Relaxed structures from a DFT study of interstitial N at the coincidence interface of C54 TiSi2(001) with Ta-terminated WC-type TaN(0001)

They can include metastable forms and reference structures, such as a clean host or a free molecule. Learned potentials proposed many of the starting structures, and made any amorphous part.

A periodic cell (N58Si84Ta76Ti42), relaxed in r2SCAN with the first 59 atoms held:
260
Lattice="11.873 4.1324 0 2.3153 12.3972 0 0.4343 0.3208 24.1686" pbc="T T T"
Si 9.677 5.184 0.043
Si 1.862 6.778 0.019
Si 11.534 9.243 0.044
Si 6.886 9.517 0.03
Si 9.254 13.651 0
Si 4.654 2.365 0.056
Si 4.646 5.151 0.074
Si 6.914 6.719 0.055
Si 11.966 6.687 0.053
Ti 7.105 4.066 0.214
Ti 4.449 7.797 0.209
Si 2.211 9.549 0.192
Ti 6.93 12.13 0.25
Si 11.642 14.684 0.176
Ti 2.358 3.856 0.275
Ti 9.185 8.05 0.252
Ti 11.47 12.011 0.262
Ti 2.332 12.211 0.251
Si 2.337 1.17 0.476
Si 9.191 10.695 0.472
N 4.454 2.196 20.539
N 1.575 2.393 20.547
N 8.96 4.377 20.502
N 6.085 4.59 20.497
N 3.201 4.788 20.518
N 10.556 6.762 20.51
N 7.686 6.989 20.485
N 4.837 7.207 20.481
N 1.982 7.398 20.511
N 12.201 9.172 20.499
N 9.325 9.377 20.541
N 6.466 9.595 20.469
N 3.54 9.807 20.475
N 8.063 11.978 20.526
N 5.159 12.203 20.525
N 12.563 14.166 20.527
N 9.671 14.342 20.477
N 14.159 16.542 20.509
N 10.945 11.767 20.552
Ta 7.452 3.585 21.884
Ta 4.952 8.907 21.865
Ta 6.556 11.261 21.943
Ta 8.157 13.649 21.947
Ta 4.6 3.892 22.011
Ta 1.677 4.059 21.974
Ta 11.893 5.793 21.985
Ta 8.993 6.063 21.969
Ta 6.201 6.26 21.992
Ta 3.402 6.442 21.974
Ta 10.73 8.451 21.969
Ta 7.803 8.623 21.984
Ta 2.095 9.028 22.011
Ta 12.369 10.837 21.98
Ta 3.634 11.432 21.972
Ta 11.091 13.462 21.982
Ta 12.641 15.888 22.016
Ta 2.965 1.464 22.104
Ta 9.436 11.041 22.095
Si 5.025 10.939 24.163
Ti 3.373 5.941 2.218
Ti 8.196 5.949 2.21
Si 8.266 3.205 2.301
Si 5.765 4.545 2.29
Si 10.556 4.53 2.312
Si 0.988 4.573 2.291
Si 5.808 7.346 2.285
Si 10.579 7.322 2.263
Si 3.309 8.68 2.299
Ti 5.739 10.073 2.286
Si 12.873 11.499 2.318
Ti 8.146 14.222 2.307
Ti 1.042 1.844 2.394
Si 3.501 3.177 2.38
Si 8.07 8.719 2.363
Ti 10.527 10.053 2.387
Si 3.437 11.473 2.374
Si 8.114 11.496 2.419
Si 5.778 12.81 2.426
Si 10.449 12.821 2.402
Ti 12.882 14.213 2.368
Si 8.152 4.574 4.433
Ti 5.805 5.945 4.444
Ti 10.57 5.951 4.436
Si 3.457 7.318 4.427
Si 8.222 7.32 4.426
Si 5.741 8.667 4.429
Si 1.049 0.424 4.475
Ti 3.451 1.828 4.519
Si 1.105 3.244 4.492
Si 5.867 3.234 4.468
Si 3.396 4.576 4.456
Si 10.509 8.656 4.478
Ti 3.401 10.056 4.458
Ti 8.15 10.072 4.49
Ti 12.918 10.079 4.455
Si 5.798 11.439 4.477
Si 10.548 11.469 4.484
Si 12.876 12.827 4.478
Si 8.111 12.859 4.499
Ti 10.517 14.245 4.482
Si 12.918 15.607 4.475
Si 2.212 2.528 6.637
Si 6.976 2.54 6.627
Ti 4.629 3.897 6.619
Ti 9.394 3.897 6.602
Si 2.288 5.272 6.623
Si 7.049 5.278 6.609
Si 11.799 5.304 6.565
Si 4.568 6.615 6.594
Si 9.335 6.601 6.583
Ti 2.234 7.992 6.583
Ti 6.993 8.023 6.556
Ti 11.739 8.023 6.612
Si 4.637 9.375 6.565
Si 9.402 9.411 6.585
Si 2.201 10.758 6.567
Si 6.957 10.801 6.582
Si 11.709 10.766 6.576
Ti 4.606 12.168 6.572
Ti 9.353 12.192 6.59
Si 11.749 13.544 6.582
Si 7.015 13.577 6.634
Si 4.643 10.737 8.634
Si 9.317 10.777 8.647
Si 2.365 1.134 8.702
Si 11.743 6.624 8.749
Si 6.935 6.662 8.686
Ti 9.404 7.988 8.691
Si 2.292 9.411 8.669
Si 11.786 9.438 8.707
Si 7.024 9.466 8.661
Ti 11.75 12.157 8.693
Si 9.421 13.579 8.739
Si 11.726 14.877 8.742
Ti 14.086 16.303 8.657
Si 4.623 2.499 8.796
Ti 2.247 3.891 8.847
Ti 7.057 3.915 8.843
Si 4.677 5.31 8.761
Si 9.446 5.255 8.797
Si 2.183 6.633 8.779
Ti 4.62 8.024 8.766
Ti 6.992 12.173 8.761
Si 3.504 11.466 10.575
Si 8.116 8.676 10.668
Ti 10.495 10.11 10.729
Ti 1.206 1.8 10.804
Ti 8.058 6.061 10.809
Ti 5.827 10.084 10.826
Si 10.494 12.731 10.826
Ti 13.068 14.295 10.802
Ti 3.381 5.775 10.853
Si 12.963 11.658 10.913
Ti 8.35 14.483 10.861
Si 3.489 3.109 10.998
Si 8.563 3.179 11.03
Si 10.88 4.56 11.03
Si 5.782 4.697 11.012
Si 10.533 7.011 10.99
Si 5.75 7.484 11.036
Si 3.452 8.645 11.045
Si 12.6 8.748 11.034
Si 5.681 12.672 11.031
Si 8.029 11.869 11.112
N 9.245 9.368 12.025
Ta 3.654 11.468 13.129
Ta 2.977 1.512 13.25
Ta 4.591 3.872 13.247
Ta 10.712 8.422 13.234
Ta 7.763 8.616 13.235
Ta 12.343 10.748 13.23
Ta 11.017 13.486 13.213
Ta 7.386 3.666 13.268
Ta 1.782 4.048 13.282
Ta 11.945 5.797 13.283
Ta 9.114 6.023 13.272
Ta 6.167 6.22 13.252
Ta 4.911 8.86 13.292
Ta 2.01 9.029 13.255
Ta 9.43 11.051 13.258
Ta 6.513 11.264 13.296
Ta 12.598 15.782 13.261
Ta 3.31 6.498 13.381
Ta 8.136 13.604 13.352
N 1.578 2.393 14.739
N 8.937 4.359 14.735
N 10.582 6.774 14.742
N 7.697 6.967 14.713
N 12.216 9.125 14.726
N 9.3 9.361 14.714
N 6.424 9.582 14.73
N 3.532 9.809 14.711
N 10.93 11.762 14.702
N 5.143 12.204 14.711
N 12.535 14.14 14.725
N 9.653 14.373 14.733
N 14.147 16.529 14.7
N 4.463 2.199 14.756
N 6.065 4.588 14.752
N 3.212 4.807 14.767
N 4.832 7.194 14.766
N 1.903 7.407 14.76
N 8.052 11.957 14.761
Ta 3.657 11.471 16.145
Ta 2.96 1.461 16.179
Ta 7.461 3.638 16.17
Ta 4.576 3.854 16.186
Ta 1.699 4.068 16.181
Ta 11.954 5.812 16.171
Ta 9.077 6.034 16.165
Ta 6.2 6.254 16.174
Ta 3.314 6.468 16.192
Ta 10.695 8.422 16.165
Ta 7.814 8.641 16.163
Ta 4.929 8.865 16.168
Ta 2.044 9.079 16.169
Ta 12.301 10.814 16.167
Ta 9.429 11.031 16.172
Ta 6.544 11.252 16.171
Ta 11.039 13.421 16.162
Ta 8.16 13.641 16.189
Ta 12.651 15.817 16.164
N 4.458 2.187 17.637
N 1.583 2.402 17.634
N 8.963 4.365 17.615
N 6.08 4.581 17.622
N 3.198 4.796 17.634
N 10.577 6.76 17.621
N 7.7 6.978 17.617
N 4.819 7.195 17.619
N 1.932 7.411 17.625
N 12.193 9.149 17.623
N 9.317 9.371 17.62
N 6.436 9.59 17.613
N 3.545 9.81 17.608
N 10.929 11.758 17.623
N 8.052 11.973 17.628
N 5.159 12.199 17.621
N 12.543 14.152 17.619
N 9.665 14.364 17.622
N 14.155 16.543 17.615
Ta 4.938 8.867 19.048
Ta 2.961 1.465 19.099
Ta 7.464 3.637 19.058
Ta 4.58 3.853 19.083
Ta 1.7 4.072 19.084
Ta 11.953 5.816 19.078
Ta 9.079 6.035 19.067
Ta 6.199 6.251 19.063
Ta 3.323 6.464 19.076
Ta 10.696 8.431 19.075
Ta 7.823 8.653 19.063
Ta 2.055 9.081 19.072
Ta 12.316 10.819 19.077
Ta 9.44 11.037 19.095
Ta 6.552 11.259 19.068
Ta 3.665 11.476 19.063
Ta 11.051 13.422 19.074
Ta 8.165 13.641 19.076
Ta 12.659 15.819 19.073

A periodic cell (N58Si84Ta76Ti42), relaxed in r2SCAN with the first 59 atoms held:
260
Lattice="11.873 4.1324 0 2.3153 12.3972 0 0.4343 0.3208 24.1686" pbc="T T T"
Si 9.677 5.184 0.043
Si 1.862 6.778 0.019
Si 11.534 9.243 0.044
Si 6.886 9.517 0.03
Si 9.254 13.651 0
Si 4.654 2.365 0.056
Si 4.646 5.151 0.074
Si 6.914 6.719 0.055
Si 11.966 6.687 0.053
Ti 7.105 4.066 0.214
Ti 4.449 7.797 0.209
Si 2.211 9.549 0.192
Ti 6.93 12.13 0.25
Si 11.642 14.684 0.176
Ti 2.358 3.856 0.275
Ti 9.185 8.05 0.252
Ti 11.47 12.011 0.262
Ti 2.332 12.211 0.251
Si 2.337 1.17 0.476
Si 9.191 10.695 0.472
N 4.454 2.196 20.539
N 1.575 2.393 20.547
N 8.96 4.377 20.502
N 6.085 4.59 20.497
N 3.201 4.788 20.518
N 10.556 6.762 20.51
N 7.686 6.989 20.485
N 4.837 7.207 20.481
N 1.982 7.398 20.511
N 12.201 9.172 20.499
N 9.325 9.377 20.541
N 6.466 9.595 20.469
N 3.54 9.807 20.475
N 8.063 11.978 20.526
N 5.159 12.203 20.525
N 12.563 14.166 20.527
N 9.671 14.342 20.477
N 14.159 16.542 20.509
N 10.945 11.767 20.552
Ta 7.452 3.585 21.884
Ta 4.952 8.907 21.865
Ta 6.556 11.261 21.943
Ta 8.157 13.649 21.947
Ta 4.6 3.892 22.011
Ta 1.677 4.059 21.974
Ta 11.893 5.793 21.985
Ta 8.993 6.063 21.969
Ta 6.201 6.26 21.992
Ta 3.402 6.442 21.974
Ta 10.73 8.451 21.969
Ta 7.803 8.623 21.984
Ta 2.095 9.028 22.011
Ta 12.369 10.837 21.98
Ta 3.634 11.432 21.972
Ta 11.091 13.462 21.982
Ta 12.641 15.888 22.016
Ta 2.965 1.464 22.104
Ta 9.436 11.041 22.095
Si 5.025 10.939 24.163
Ti 3.351 5.918 2.21
Ti 8.174 5.92 2.207
Si 8.237 3.174 2.303
Si 0.966 4.548 2.291
Si 5.74 4.513 2.284
Si 10.531 4.499 2.306
Si 5.786 7.318 2.286
Si 10.555 7.296 2.265
Si 3.283 8.654 2.295
Ti 5.712 10.043 2.282
Si 12.849 11.468 2.323
Ti 8.119 14.19 2.305
Ti 1.016 1.816 2.394
Si 3.478 3.148 2.377
Si 8.044 8.692 2.358
Ti 10.502 10.023 2.392
Si 3.412 11.446 2.378
Si 8.088 11.462 2.421
Si 5.752 12.777 2.422
Si 10.422 12.791 2.401
Ti 12.855 14.183 2.37
Si 3.333 4.546 4.434
Si 8.103 4.539 4.428
Ti 5.749 5.907 4.44
Ti 10.521 5.913 4.428
Si 3.399 7.284 4.424
Si 8.171 7.285 4.418
Si 5.685 8.634 4.425
Si 0.991 0.389 4.475
Ti 3.395 1.793 4.509
Si 1.044 3.211 4.498
Si 5.822 3.191 4.462
Si 10.457 8.619 4.484
Ti 3.345 10.024 4.459
Ti 8.099 10.039 4.493
Ti 12.857 10.048 4.465
Si 5.745 11.402 4.472
Si 10.498 11.436 4.495
Si 8.064 12.824 4.498
Si 12.819 12.792 4.481
Ti 10.469 14.209 4.482
Si 12.863 15.575 4.476
Ti 6.924 7.962 6.544
Si 2.144 2.465 6.626
Si 6.909 2.454 6.636
Ti 4.556 3.849 6.581
Ti 9.319 3.832 6.606
Si 2.215 5.207 6.608
Si 6.974 5.218 6.6
Si 11.727 5.257 6.576
Si 9.264 6.54 6.558
Si 4.497 6.567 6.583
Ti 2.167 7.944 6.582
Ti 11.669 7.974 6.63
Si 4.572 9.328 6.558
Si 9.328 9.359 6.59
Si 2.129 10.713 6.568
Si 6.886 10.748 6.585
Si 11.634 10.717 6.611
Ti 4.536 12.11 6.566
Ti 9.28 12.118 6.604
Si 6.943 13.514 6.617
Si 11.673 13.481 6.597
Si 6.898 9.371 8.633
Si 4.567 10.687 8.637
Si 2.259 1.061 8.697
Si 4.495 2.469 8.708
Si 4.593 5.24 8.733
Si 2.092 6.542 8.735
Si 6.854 6.613 8.696
Ti 9.327 7.924 8.669
Si 2.217 9.376 8.662
Si 9.242 10.706 8.704
Si 9.343 13.491 8.743
Ti 14.004 16.249 8.67
Ti 2.147 3.832 8.826
Ti 6.949 3.866 8.81
Si 9.369 5.212 8.766
Si 11.643 6.564 8.773
Ti 4.52 7.961 8.756
Si 11.672 9.392 8.767
Ti 6.937 12.119 8.777
Ti 11.688 12.108 8.756
Si 11.625 14.8 8.75
Si 7.955 8.531 10.579
Si 3.451 11.441 10.589
Ti 1.155 1.753 10.806
Ti 3.328 5.738 10.838
Ti 8.008 5.879 10.818
Ti 10.215 9.8 10.82
Ti 5.768 10.044 10.815
Ti 12.991 14.239 10.821
Ti 8.085 14.381 10.769
Si 13.278 11.589 10.915
Si 3.372 3.134 10.995
Si 8.453 3.114 10.99
Si 5.718 4.644 10.982
Si 10.786 4.601 11.025
Si 10.339 7.114 11.036
Si 5.673 7.409 11.002
Si 12.536 8.694 11.021
Si 5.754 12.656 11.019
Si 3.481 8.715 11.077
Si 8.093 11.559 11.069
Si 10.972 12.165 11.174
N 9.637 14.416 12.011
Ta 7.828 8.655 13.138
Ta 3.682 11.473 13.139
Ta 3.005 1.502 13.225
Ta 4.567 3.881 13.24
Ta 6.17 6.241 13.243
Ta 12.356 10.779 13.218
Ta 7.398 3.688 13.3
Ta 1.783 4.043 13.268
Ta 11.945 5.802 13.282
Ta 9.117 6.076 13.283
Ta 10.757 8.425 13.268
Ta 4.95 8.871 13.292
Ta 2.037 9.072 13.298
Ta 9.488 11.046 13.262
Ta 6.552 11.261 13.297
Ta 11.062 13.495 13.308
Ta 8.197 13.609 13.339
Ta 12.61 15.817 13.264
Ta 3.312 6.53 13.358
N 4.482 2.192 14.738
N 1.593 2.399 14.728
N 8.948 4.383 14.741
N 6.066 4.604 14.749
N 7.709 6.993 14.695
N 12.239 9.142 14.73
N 9.334 9.372 14.693
N 6.457 9.595 14.711
N 3.557 9.822 14.719
N 10.957 11.775 14.724
N 5.165 12.209 14.703
N 14.16 16.54 14.704
N 3.219 4.821 14.751
N 10.591 6.78 14.753
N 4.845 7.206 14.759
N 1.923 7.422 14.771
N 8.068 11.967 14.76
N 12.563 14.163 14.761
N 9.667 14.387 14.764
Ta 7.831 8.652 16.143
Ta 3.673 11.481 16.148
Ta 2.974 1.468 16.169
Ta 7.467 3.653 16.18
Ta 4.587 3.86 16.177
Ta 1.714 4.074 16.176
Ta 11.967 5.819 16.171
Ta 9.084 6.046 16.168
Ta 6.21 6.266 16.166
Ta 3.327 6.475 16.188
Ta 10.708 8.433 16.17
Ta 4.947 8.873 16.165
Ta 2.062 9.088 16.182
Ta 12.321 10.822 16.173
Ta 9.444 11.037 16.172
Ta 6.56 11.258 16.169
Ta 11.055 13.431 16.189
Ta 8.168 13.646 16.191
Ta 12.663 15.831 16.171
N 4.466 2.192 17.633
N 1.592 2.408 17.63
N 8.97 4.374 17.62
N 6.084 4.59 17.621
N 3.208 4.8 17.63
N 10.586 6.766 17.622
N 7.707 6.989 17.613
N 4.829 7.201 17.616
N 1.945 7.415 17.63
N 12.205 9.155 17.625
N 9.325 9.377 17.619
N 6.449 9.594 17.608
N 3.559 9.817 17.611
N 10.939 11.761 17.631
N 8.061 11.977 17.629
N 5.169 12.205 17.618
N 12.554 14.161 17.63
N 9.67 14.372 17.628
N 14.165 16.55 17.617
Ta 4.944 8.87 19.047
Ta 2.966 1.467 19.097
Ta 7.467 3.642 19.061
Ta 4.584 3.856 19.081
Ta 1.705 4.075 19.082
Ta 11.958 5.82 19.079
Ta 9.083 6.04 19.067
Ta 6.203 6.255 19.061
Ta 3.329 6.466 19.074
Ta 10.701 8.434 19.075
Ta 7.827 8.656 19.059
Ta 2.061 9.084 19.076
Ta 12.323 10.821 19.08
Ta 9.444 11.039 19.096
Ta 6.558 11.261 19.066
Ta 3.671 11.479 19.064
Ta 11.056 13.425 19.081
Ta 8.168 13.643 19.077
Ta 12.664 15.823 19.077

A periodic cell (N58Si84Ta76Ti42), relaxed in r2SCAN with the first 59 atoms held:
260
Lattice="11.873 4.1324 0 2.3153 12.3972 0 0.4343 0.3208 24.1686" pbc="T T T"
Si 9.677 5.184 0.043
Si 1.862 6.778 0.019
Si 11.534 9.243 0.044
Si 6.886 9.517 0.03
Si 9.254 13.651 0
Si 4.654 2.365 0.056
Si 4.646 5.151 0.074
Si 6.914 6.719 0.055
Si 11.966 6.687 0.053
Ti 7.105 4.066 0.214
Ti 4.449 7.797 0.209
Si 2.211 9.549 0.192
Ti 6.93 12.13 0.25
Si 11.642 14.684 0.176
Ti 2.358 3.856 0.275
Ti 9.185 8.05 0.252
Ti 11.47 12.011 0.262
Ti 2.332 12.211 0.251
Si 2.337 1.17 0.476
Si 9.191 10.695 0.472
N 4.454 2.196 20.539
N 1.575 2.393 20.547
N 8.96 4.377 20.502
N 6.085 4.59 20.497
N 3.201 4.788 20.518
N 10.556 6.762 20.51
N 7.686 6.989 20.485
N 4.837 7.207 20.481
N 1.982 7.398 20.511
N 12.201 9.172 20.499
N 9.325 9.377 20.541
N 6.466 9.595 20.469
N 3.54 9.807 20.475
N 8.063 11.978 20.526
N 5.159 12.203 20.525
N 12.563 14.166 20.527
N 9.671 14.342 20.477
N 14.159 16.542 20.509
N 10.945 11.767 20.552
Ta 7.452 3.585 21.884
Ta 4.952 8.907 21.865
Ta 6.556 11.261 21.943
Ta 8.157 13.649 21.947
Ta 4.6 3.892 22.011
Ta 1.677 4.059 21.974
Ta 11.893 5.793 21.985
Ta 8.993 6.063 21.969
Ta 6.201 6.26 21.992
Ta 3.402 6.442 21.974
Ta 10.73 8.451 21.969
Ta 7.803 8.623 21.984
Ta 2.095 9.028 22.011
Ta 12.369 10.837 21.98
Ta 3.634 11.432 21.972
Ta 11.091 13.462 21.982
Ta 12.641 15.888 22.016
Ta 2.965 1.464 22.104
Ta 9.436 11.041 22.095
Si 5.025 10.939 24.163
Ti 3.349 5.903 2.214
Ti 8.172 5.91 2.201
Si 8.235 3.165 2.3
Si 0.965 4.535 2.292
Si 5.737 4.501 2.284
Si 10.53 4.488 2.302
Si 5.784 7.303 2.283
Si 10.556 7.284 2.261
Si 3.281 8.64 2.293
Ti 5.71 10.031 2.284
Si 12.845 11.454 2.32
Ti 8.118 14.178 2.309
Ti 1.014 1.805 2.392
Si 3.475 3.136 2.384
Si 8.043 8.682 2.358
Ti 10.499 10.011 2.391
Si 3.411 11.433 2.373
Si 8.085 11.45 2.423
Si 5.75 12.767 2.424
Si 10.423 12.776 2.402
Ti 12.853 14.17 2.364
Si 8.101 4.529 4.416
Ti 5.752 5.893 4.439
Ti 10.522 5.899 4.423
Si 3.405 7.267 4.423
Si 8.173 7.271 4.414
Si 5.691 8.616 4.422
Ti 3.405 1.776 4.521
Si 1.052 3.195 4.5
Si 5.82 3.179 4.473
Si 3.339 4.527 4.452
Si 10.462 8.602 4.482
Ti 3.352 10.007 4.45
Ti 8.102 10.019 4.493
Ti 12.864 10.03 4.461
Si 5.757 11.384 4.479
Si 10.495 11.42 4.496
Si 3.318 12.772 4.47
Si 8.067 12.801 4.506
Si 12.821 12.776 4.471
Ti 10.469 14.196 4.475
Si 12.872 15.558 4.458
Ti 6.919 7.926 6.543
Si 2.133 10.692 6.548
Si 2.148 2.455 6.639
Ti 4.559 3.815 6.614
Ti 9.328 3.809 6.566
Si 2.212 5.196 6.624
Si 6.976 5.191 6.602
Si 11.736 5.239 6.556
Si 4.494 6.531 6.591
Si 9.263 6.522 6.554
Ti 2.161 7.919 6.574
Ti 11.675 7.956 6.63
Si 4.573 9.293 6.552
Si 9.329 9.317 6.594
Si 6.886 10.701 6.598
Si 11.636 10.683 6.592
Ti 4.54 12.09 6.565
Ti 9.279 12.09 6.619
Si 6.951 13.481 6.638
Si 11.679 13.462 6.579
Si 9.222 14.829 6.629
Si 2.193 9.347 8.649
Si 4.559 10.649 8.627
Ti 14.036 16.233 8.644
Si 2.301 1.046 8.695
Si 9.409 5.166 8.688
Si 2.072 6.575 8.749
Si 6.829 6.557 8.679
Ti 9.306 7.885 8.707
Si 6.895 9.302 8.652
Si 9.201 10.645 8.688
Ti 11.646 12.084 8.698
Si 11.659 14.81 8.718
Si 4.549 2.416 8.778
Ti 2.157 3.818 8.845
Ti 6.967 3.797 8.821
Si 4.58 5.214 8.765
Si 11.664 6.549 8.761
Ti 4.495 7.938 8.756
Si 11.637 9.38 8.764
Ti 6.926 12.072 8.784
Si 9.361 13.464 8.785
Si 3.464 11.451 10.569
Ti 8.067 5.737 10.717
Si 7.934 8.452 10.671
Ti 1.164 1.709 10.795
Ti 3.13 5.602 10.842
Ti 10.197 9.834 10.831
Ti 5.762 9.963 10.824
Ti 12.996 14.262 10.799
Si 12.945 11.609 10.866
Si 10.432 12.525 10.919
Ti 8.183 14.344 10.856
Si 3.441 3.016 11
Si 5.69 4.634 10.999
Si 10.748 4.57 10.993
Si 10.524 7.088 10.998
Si 5.736 12.624 11.036
Si 10.709 15.287 11.009
Si 5.081 7.323 11.133
Si 12.496 8.822 11.072
Si 3.364 8.987 11.085
Si 8.044 11.537 11.097
N 7.778 7.126 12.022
Ta 3.654 11.454 13.132
Ta 2.977 1.496 13.239
Ta 4.576 3.86 13.247
Ta 6.218 6.283 13.217
Ta 12.362 10.772 13.219
Ta 11.021 13.503 13.223
Ta 12.576 15.808 13.245
Ta 7.368 3.687 13.251
Ta 1.783 4.046 13.276
Ta 11.939 5.805 13.273
Ta 9.116 6.108 13.271
Ta 3.35 6.518 13.348
Ta 10.768 8.465 13.268
Ta 7.85 8.754 13.256
Ta 4.927 8.904 13.312
Ta 1.99 9.044 13.287
Ta 9.489 11.107 13.27
Ta 6.533 11.287 13.311
Ta 8.149 13.603 13.371
N 1.585 2.399 14.735
N 8.941 4.399 14.714
N 6.07 4.616 14.73
N 10.589 6.785 14.747
N 7.713 7.02 14.718
N 12.245 9.147 14.739
N 9.35 9.406 14.726
N 6.447 9.614 14.748
N 3.535 9.823 14.723
N 10.954 11.784 14.725
N 5.146 12.212 14.715
N 12.539 14.163 14.732
N 9.662 14.4 14.734
N 14.142 16.539 14.688
N 4.466 2.203 14.751
N 3.22 4.823 14.751
N 4.848 7.209 14.755
N 1.931 7.41 14.762
N 8.059 11.967 14.78
Ta 3.66 11.482 16.147
Ta 2.964 1.473 16.177
Ta 7.466 3.661 16.158
Ta 4.585 3.87 16.178
Ta 1.712 4.077 16.18
Ta 11.96 5.822 16.168
Ta 9.086 6.053 16.165
Ta 6.209 6.273 16.163
Ta 3.329 6.478 16.187
Ta 10.71 8.439 16.174
Ta 7.83 8.667 16.171
Ta 4.94 8.878 16.172
Ta 2.053 9.09 16.174
Ta 12.321 10.829 16.174
Ta 9.445 11.048 16.185
Ta 6.551 11.268 16.183
Ta 11.049 13.441 16.168
Ta 8.166 13.657 16.191
Ta 12.654 15.835 16.158
N 4.463 2.198 17.634
N 1.588 2.41 17.633
N 8.966 4.377 17.611
N 6.085 4.595 17.615
N 3.207 4.804 17.631
N 10.584 6.769 17.622
N 7.706 6.991 17.615
N 4.828 7.204 17.617
N 1.943 7.419 17.628
N 12.205 9.159 17.627
N 9.328 9.384 17.629
N 6.444 9.601 17.619
N 3.551 9.819 17.61
N 10.941 11.77 17.628
N 8.058 11.986 17.634
N 5.162 12.209 17.623
N 12.548 14.164 17.62
N 9.67 14.379 17.62
N 14.158 16.552 17.614
Ta 4.941 8.872 19.05
Ta 2.963 1.47 19.099
Ta 7.467 3.644 19.055
Ta 4.584 3.859 19.08
Ta 1.704 4.077 19.083
Ta 11.956 5.821 19.078
Ta 9.082 6.042 19.066
Ta 6.202 6.257 19.06
Ta 3.328 6.468 19.074
Ta 10.701 8.436 19.078
Ta 7.827 8.659 19.066
Ta 2.058 9.086 19.073
Ta 12.322 10.824 19.08
Ta 9.445 11.043 19.099
Ta 6.555 11.265 19.071
Ta 3.667 11.481 19.064
Ta 11.055 13.429 19.075
Ta 8.168 13.648 19.077
Ta 12.661 15.825 19.071
